Relaxed surfaces of CsBa11Th4Zn8Au24 (P6/mmm)

Miller indices refer to the conventional cell with roughly a = 9.4 Å, c = 16.9 Å. A slab's termination, or an adsorbate's site, needn't be the most stable one. Unless it was free, the lattice is the bulk crystal's, which may come from another functional.

A (0001) slab with Ba8 beyond the crystal's formula (Au48Ba30Cs2Th8Zn16), relaxed in r2SCAN:
104
Lattice="9.4339 0 0 0 16.34 0 0 0 33.2587" pbc="T T F"
Cs 4.717 8.17 7.982
Ba 4.717 0 8.394
Ba 2.342 4.076 8.418
Ba 7.092 4.076 8.418
Ba 0 8.17 8.44
Ba 2.342 12.264 8.418
Ba 7.092 12.264 8.418
Ba 0 0 8.571
Au 2.473 1.425 10.362
Au 6.961 1.425 10.362
Zn 4.717 2.732 10.375
Au 0 2.855 10.371
Au 4.717 5.325 10.384
Zn 0 5.452 10.383
Au 2.249 6.744 10.39
Au 7.185 6.744 10.39
Au 2.249 9.596 10.39
Au 7.185 9.596 10.39
Zn 0 10.888 10.383
Au 4.717 11.015 10.384
Au 0 13.485 10.371
Zn 4.717 13.608 10.375
Au 2.473 14.915 10.362
Au 6.961 14.915 10.362
Ba 4.717 0 12.635
Ba 2.361 4.086 12.642
Ba 7.073 4.086 12.642
Ba 0 8.17 12.647
Ba 4.717 8.17 12.598
Ba 2.361 12.254 12.642
Ba 7.073 12.254 12.642
Ba 0 0 12.68
Au 2.449 1.415 14.984
Au 6.985 1.415 14.984
Zn 4.717 2.723 14.981
Au 0 2.83 14.987
Au 4.717 5.345 14.976
Zn 0 5.447 14.992
Au 2.27 6.758 14.981
Au 7.163 6.758 14.981
Au 2.27 9.582 14.981
Au 7.163 9.582 14.981
Zn 0 10.893 14.992
Au 4.717 10.995 14.976
Au 0 13.51 14.987
Zn 4.717 13.617 14.981
Au 2.449 14.925 14.984
Au 6.985 14.925 14.984
Th 0 0 16.629
Th 4.717 0 16.629
Th 2.363 4.087 16.629
Th 7.071 4.087 16.629
Th 0 8.17 16.629
Th 4.717 8.17 16.629
Th 2.363 12.253 16.629
Th 7.071 12.253 16.629
Au 2.449 1.415 18.275
Au 6.985 1.415 18.275
Zn 4.717 2.723 18.278
Au 0 2.83 18.272
Au 4.717 5.345 18.282
Zn 0 5.447 18.267
Au 2.27 6.758 18.278
Au 7.163 6.758 18.278
Au 2.27 9.582 18.278
Au 7.163 9.582 18.278
Zn 0 10.893 18.267
Au 4.717 10.995 18.282
Au 0 13.51 18.272
Zn 4.717 13.617 18.278
Au 2.449 14.925 18.275
Au 6.985 14.925 18.275
Ba 0 0 20.579
Ba 4.717 0 20.623
Ba 2.361 4.086 20.617
Ba 7.073 4.086 20.617
Ba 0 8.17 20.612
Ba 2.361 12.254 20.617
Ba 7.073 12.254 20.617
Ba 4.717 8.17 20.66
Au 2.473 1.425 22.897
Au 6.961 1.425 22.897
Zn 4.717 2.732 22.884
Au 0 2.855 22.888
Au 4.717 5.325 22.875
Zn 0 5.452 22.876
Au 2.249 6.744 22.868
Au 7.185 6.744 22.868
Au 2.249 9.596 22.868
Au 7.185 9.596 22.868
Zn 0 10.888 22.876
Au 4.717 11.015 22.875
Au 0 13.485 22.888
Zn 4.717 13.608 22.884
Au 2.473 14.915 22.897
Au 6.961 14.915 22.897
Ba 0 0 24.688
Ba 2.342 4.076 24.84
Ba 7.092 4.076 24.84
Ba 0 8.17 24.818
Ba 2.342 12.264 24.84
Ba 7.092 12.264 24.84
Ba 4.717 0 24.864
Cs 4.717 8.17 25.277

A (0001) slab with Au24Ba14Cs2Th4Zn6 beyond the crystal's formula (Au48Ba25Cs3Th8Zn14), relaxed in r2SCAN:
98
Lattice="9.4339 0 0 -4.7169 8.17 0 0 0 50.1373" pbc="T T F"
Cs 0 0 7.998
Ba -2.277 4.132 8.516
Ba 2.277 4.132 8.516
Ba 0 8.076 8.516
Au 2.507 1.448 10.389
Au 6.927 1.448 10.389
Zn 4.717 2.723 10.352
Au 0 2.778 10.446
Au 4.717 5.275 10.389
Au -2.311 6.781 10.446
Au 2.311 6.781 10.446
Ba 0 0 12.637
Ba -2.32 4.107 12.641
Ba 2.32 4.107 12.641
Ba 0 8.126 12.641
Zn 4.717 2.723 14.934
Au 2.449 1.414 14.956
Au 6.984 1.414 14.956
Au 0 2.827 14.978
Au 4.717 5.342 14.956
Zn 0 5.447 15.033
Au -2.269 6.757 14.978
Au 2.269 6.757 14.978
Th 0 0 16.623
Th 4.717 0.019 16.623
Th 2.375 4.075 16.623
Th 7.059 4.075 16.623
Zn 0 5.447 18.241
Au 2.446 1.412 18.28
Au 6.987 1.412 18.28
Zn 4.717 2.723 18.307
Au 0 2.827 18.267
Au 4.717 5.345 18.28
Au -2.268 6.756 18.267
Au 2.268 6.756 18.267
Ba 0 0 20.629
Ba -2.352 4.089 20.628
Ba 2.352 4.089 20.628
Ba 0 8.162 20.628
Au 2.485 1.435 22.782
Au 6.949 1.435 22.782
Au 0 2.868 22.787
Au 4.717 5.301 22.782
Au -2.233 6.736 22.787
Au 2.233 6.736 22.787
Zn 4.717 2.723 22.912
Zn 0 5.447 22.926
Cs 0 0 25.069
Ba 4.717 0 25.069
Ba -2.358 4.085 25.069
Ba 2.358 4.085 25.069
Zn 4.717 2.723 27.212
Zn 0 5.447 27.225
Au 2.484 1.434 27.351
Au 6.95 1.434 27.351
Au 0 2.869 27.355
Au 4.717 5.302 27.351
Au -2.232 6.735 27.355
Au 2.232 6.735 27.355
Ba 0 0 29.508
Ba 4.717 0.008 29.51
Ba 2.365 4.081 29.51
Ba 7.069 4.081 29.51
Zn 0 5.447 31.831
Au 2.449 1.414 31.87
Au 6.985 1.414 31.87
Zn 4.717 2.723 31.896
Au 0 2.825 31.857
Au 4.717 5.343 31.87
Au -2.271 6.758 31.857
Au 2.271 6.758 31.857
Th 0 0 33.514
Th -2.342 4.095 33.515
Th 2.342 4.095 33.515
Th 0 8.151 33.515
Zn 4.717 2.723 35.104
Au 2.448 1.413 35.159
Au 6.986 1.413 35.159
Au 0 2.828 35.182
Au 4.717 5.343 35.159
Zn 0 5.447 35.204
Au -2.267 6.756 35.182
Au 2.267 6.756 35.182
Ba 0 0 37.501
Ba 4.717 0.044 37.496
Ba 2.397 4.063 37.496
Ba 7.037 4.063 37.496
Au 2.406 1.389 39.692
Au 7.028 1.389 39.692
Au 0 2.895 39.748
Au 4.717 5.391 39.692
Au -2.21 6.722 39.748
Au 2.21 6.722 39.748
Zn 0 5.447 39.785
Ba 4.717 0.094 41.621
Ba 2.439 4.038 41.621
Ba 6.994 4.038 41.621
Cs 0 0 42.139

A (0001) slab with Au12Cs8Th4Zn4 beyond the crystal's formula (Au36Ba11Cs9Th8Zn12), relaxed in r2SCAN:
76
Lattice="9.4339 0 0 -4.7169 8.17 0 0 0 41.2692" pbc="T T F"
Cs 4.717 0 7.928
Cs -2.358 4.085 7.928
Cs 2.358 4.085 7.928
Cs 0 0 8.097
Zn 4.717 2.723 10.528
Zn 0 5.447 10.528
Au 2.454 1.417 10.574
Au 6.98 1.417 10.574
Au 0 2.834 10.574
Au 4.717 5.336 10.574
Au -2.263 6.753 10.574
Au 2.263 6.753 10.574
Th 0 0 12.175
Th 4.717 0 12.163
Th -2.358 4.085 12.163
Th 2.358 4.085 12.163
Au 2.449 1.414 13.835
Au 6.985 1.414 13.835
Au 0 2.828 13.835
Au 4.717 5.342 13.835
Au -2.268 6.756 13.835
Au 2.268 6.756 13.835
Zn 4.717 2.723 13.851
Zn 0 5.447 13.851
Ba 0 0 16.188
Ba 4.717 0 16.181
Ba -2.358 4.085 16.181
Ba 2.358 4.085 16.181
Au 2.485 1.435 18.344
Au 6.949 1.435 18.344
Au 0 2.869 18.344
Au 4.717 5.301 18.344
Au -2.232 6.735 18.344
Au 2.232 6.735 18.344
Zn 4.717 2.723 18.474
Zn 0 5.447 18.474
Cs 0 0 20.635
Ba 4.717 0 20.635
Ba -2.358 4.085 20.635
Ba 2.358 4.085 20.635
Zn 4.717 2.723 22.795
Zn 0 5.447 22.795
Au 2.485 1.435 22.925
Au 6.949 1.435 22.925
Au 0 2.869 22.925
Au 4.717 5.301 22.925
Au -2.232 6.735 22.925
Au 2.232 6.735 22.925
Ba 0 0 25.081
Ba 4.717 0 25.088
Ba -2.358 4.085 25.088
Ba 2.358 4.085 25.088
Au 2.449 1.414 27.435
Au 6.985 1.414 27.435
Zn 4.717 2.723 27.418
Au 0 2.828 27.435
Au 4.717 5.342 27.435
Zn 0 5.447 27.418
Au -2.268 6.756 27.435
Au 2.268 6.756 27.435
Th 0 0 29.094
Th 4.717 0 29.107
Th -2.358 4.085 29.107
Th 2.358 4.085 29.107
Au 2.454 1.417 30.696
Au 6.98 1.417 30.696
Zn 4.717 2.723 30.741
Au 0 2.834 30.696
Au 4.717 5.336 30.696
Zn 0 5.447 30.741
Au -2.263 6.753 30.696
Au 2.263 6.753 30.696
Cs 0 0 33.172
Cs 4.717 0 33.342
Cs -2.358 4.085 33.342
Cs 2.358 4.085 33.342

A (0001) slab with Au12Ba2Cs6Th4Zn4 beyond the crystal's formula (Au36Ba13Cs7Th8Zn12), relaxed in r2SCAN:
76
Lattice="9.4339 0 0 -4.7169 8.17 0 0 0 41.2692" pbc="T T F"
Cs 4.717 0 7.9
Cs -2.358 4.085 7.9
Cs 2.358 4.085 7.9
Ba 0 0 8.633
Zn 4.717 2.723 10.542
Zn 0 5.447 10.542
Au 2.452 1.416 10.561
Au 6.982 1.416 10.561
Au 0 2.832 10.561
Au 4.717 5.338 10.561
Au -2.265 6.754 10.561
Au 2.265 6.754 10.561
Th 4.717 0 12.157
Th -2.358 4.085 12.157
Th 2.358 4.085 12.157
Th 0 0 12.276
Au 2.453 1.416 13.845
Au 6.981 1.416 13.845
Zn 4.717 2.723 13.833
Au 0 2.832 13.845
Au 4.717 5.338 13.845
Zn 0 5.447 13.833
Au -2.264 6.754 13.845
Au 2.264 6.754 13.845
Ba 0 0 16.214
Ba 4.717 0 16.185
Ba -2.358 4.085 16.185
Ba 2.358 4.085 16.185
Au 2.485 1.435 18.35
Au 6.949 1.435 18.35
Au 0 2.87 18.35
Au 4.717 5.3 18.35
Au -2.232 6.735 18.35
Au 2.232 6.735 18.35
Zn 4.717 2.723 18.474
Zn 0 5.447 18.474
Cs 0 0 20.635
Ba 4.717 0 20.635
Ba -2.358 4.085 20.635
Ba 2.358 4.085 20.635
Zn 4.717 2.723 22.795
Zn 0 5.447 22.795
Au 2.485 1.435 22.919
Au 6.949 1.435 22.919
Au 0 2.87 22.919
Au 4.717 5.3 22.919
Au -2.232 6.735 22.919
Au 2.232 6.735 22.919
Ba 0 0 25.055
Ba 4.717 0 25.084
Ba -2.358 4.085 25.084
Ba 2.358 4.085 25.084
Au 2.453 1.416 27.424
Au 6.981 1.416 27.424
Zn 4.717 2.723 27.436
Au 0 2.832 27.424
Au 4.717 5.338 27.424
Zn 0 5.447 27.436
Au -2.264 6.754 27.424
Au 2.264 6.754 27.424
Th 0 0 28.993
Th 4.717 0 29.112
Th -2.358 4.085 29.112
Th 2.358 4.085 29.112
Au 2.452 1.416 30.709
Au 6.982 1.416 30.709
Zn 4.717 2.723 30.728
Au 0 2.832 30.709
Au 4.717 5.338 30.709
Zn 0 5.447 30.728
Au -2.265 6.754 30.709
Au 2.265 6.754 30.709
Ba 0 0 32.636
Cs 4.717 0 33.369
Cs -2.358 4.085 33.369
Cs 2.358 4.085 33.369

A (0001) slab with Au12Ba4Cs4Th4Zn4 beyond the crystal's formula (Au36Ba15Cs5Th8Zn12), relaxed in r2SCAN:
76
Lattice="9.4339 0 0 -4.7169 8.17 0 0 0 41.2692" pbc="T T F"
Cs 4.717 0 7.841
Cs 2.358 4.085 7.841
Ba -2.358 4.085 8.472
Ba 0 0 8.606
Au 6.973 1.425 10.527
Zn 4.689 2.707 10.529
Au -0.003 2.844 10.527
Au 4.72 5.326 10.527
Zn 0.028 5.463 10.529
Au -2.256 6.745 10.527
Au 2.432 1.404 10.573
Au 2.285 6.766 10.573
Th 4.717 0 12.149
Th 2.358 4.085 12.149
Th -2.358 4.085 12.213
Th 0 0 12.264
Au 6.978 1.414 13.846
Zn 4.706 2.717 13.846
Au 0.003 2.834 13.846
Au 4.714 5.336 13.846
Zn 0.011 5.453 13.846
Au -2.261 6.756 13.846
Au 2.447 1.413 13.851
Au 2.27 6.757 13.851
Ba 0 0 16.216
Ba 4.717 0 16.186
Ba -2.358 4.085 16.198
Ba 2.358 4.085 16.186
Au 2.486 1.435 18.351
Au 6.948 1.434 18.353
Au 0.001 2.869 18.353
Au 4.716 5.301 18.353
Au -2.232 6.736 18.353
Au 2.231 6.735 18.351
Zn 4.717 2.723 18.472
Zn 0 5.447 18.472
Cs 0 0 20.635
Ba 4.717 0 20.635
Ba -2.358 4.085 20.635
Ba 2.358 4.085 20.635
Zn 4.717 2.723 22.798
Zn 0 5.447 22.798
Au 2.486 1.435 22.918
Au 6.948 1.434 22.917
Au 0.001 2.869 22.917
Au 4.716 5.301 22.917
Au -2.232 6.736 22.917
Au 2.231 6.735 22.918
Ba 0 0 25.053
Ba 4.717 0 25.083
Ba -2.358 4.085 25.071
Ba 2.358 4.085 25.083
Au 2.447 1.413 27.418
Au 6.978 1.414 27.423
Zn 4.706 2.717 27.423
Au 0.003 2.834 27.423
Au 4.714 5.336 27.423
Zn 0.011 5.453 27.423
Au -2.261 6.756 27.423
Au 2.27 6.757 27.418
Th 0 0 29.005
Th 4.717 0 29.12
Th -2.358 4.085 29.057
Th 2.358 4.085 29.12
Au 2.432 1.404 30.696
Au 6.973 1.425 30.742
Zn 4.689 2.707 30.741
Au -0.003 2.844 30.742
Au 4.72 5.326 30.742
Zn 0.028 5.463 30.741
Au -2.256 6.745 30.742
Au 2.285 6.766 30.696
Ba 0 0 32.663
Ba -2.358 4.085 32.797
Cs 4.717 0 33.428
Cs 2.358 4.085 33.428

A (0001) slab with Au12Ba3Cs9Zn4 beyond the crystal's formula (Au36Ba14Cs10Th4Zn12), relaxed in r2SCAN:
76
Lattice="9.4339 0 0 -4.7169 8.17 0 0 0 42.1341" pbc="T T F"
Cs 4.717 0 7.91
Cs -2.358 4.085 7.91
Cs 2.358 4.085 7.91
Cs 0 0 8.12
Au 2.497 1.442 10.376
Au 6.937 1.442 10.376
Au 0 2.883 10.376
Au 4.717 5.287 10.376
Au -2.22 6.728 10.376
Au 2.22 6.728 10.376
Zn 4.717 2.723 10.472
Zn 0 5.447 10.472
Cs 0 0 12.616
Ba 4.717 0 12.614
Ba -2.358 4.085 12.614
Ba 2.358 4.085 12.614
Zn 4.717 2.723 14.781
Zn 0 5.447 14.781
Au 2.483 1.434 14.898
Au 6.951 1.434 14.898
Au 0 2.867 14.898
Au 4.717 5.303 14.898
Au -2.234 6.736 14.898
Au 2.234 6.736 14.898
Ba 0 0 17.064
Ba 4.717 0 17.06
Ba -2.358 4.085 17.06
Ba 2.358 4.085 17.06
Au 2.448 1.413 19.415
Au 6.986 1.413 19.415
Zn 4.717 2.723 19.399
Au 0 2.827 19.415
Au 4.717 5.343 19.415
Zn 0 5.447 19.399
Au -2.269 6.757 19.415
Au 2.269 6.757 19.415
Th 0 0 21.067
Th 4.717 0 21.067
Th -2.358 4.085 21.067
Th 2.358 4.085 21.067
Au 2.448 1.413 22.719
Au 6.986 1.413 22.719
Zn 4.717 2.723 22.735
Au 0 2.827 22.719
Au 4.717 5.343 22.719
Zn 0 5.447 22.735
Au -2.269 6.757 22.719
Au 2.269 6.757 22.719
Ba 0 0 25.07
Ba 4.717 0 25.075
Ba -2.358 4.085 25.075
Ba 2.358 4.085 25.075
Au 2.483 1.434 27.236
Au 6.951 1.434 27.236
Au 0 2.867 27.236
Au 4.717 5.303 27.236
Au -2.234 6.736 27.236
Au 2.234 6.736 27.236
Zn 4.717 2.723 27.353
Zn 0 5.447 27.353
Cs 0 0 29.518
Ba 4.717 0 29.52
Ba -2.358 4.085 29.52
Ba 2.358 4.085 29.52
Zn 4.717 2.723 31.662
Zn 0 5.447 31.662
Au 2.497 1.442 31.758
Au 6.937 1.442 31.758
Au 0 2.883 31.758
Au 4.717 5.287 31.758
Au -2.22 6.728 31.758
Au 2.22 6.728 31.758
Cs 0 0 34.014
Cs 4.717 0 34.224
Cs -2.358 4.085 34.224
Cs 2.358 4.085 34.224
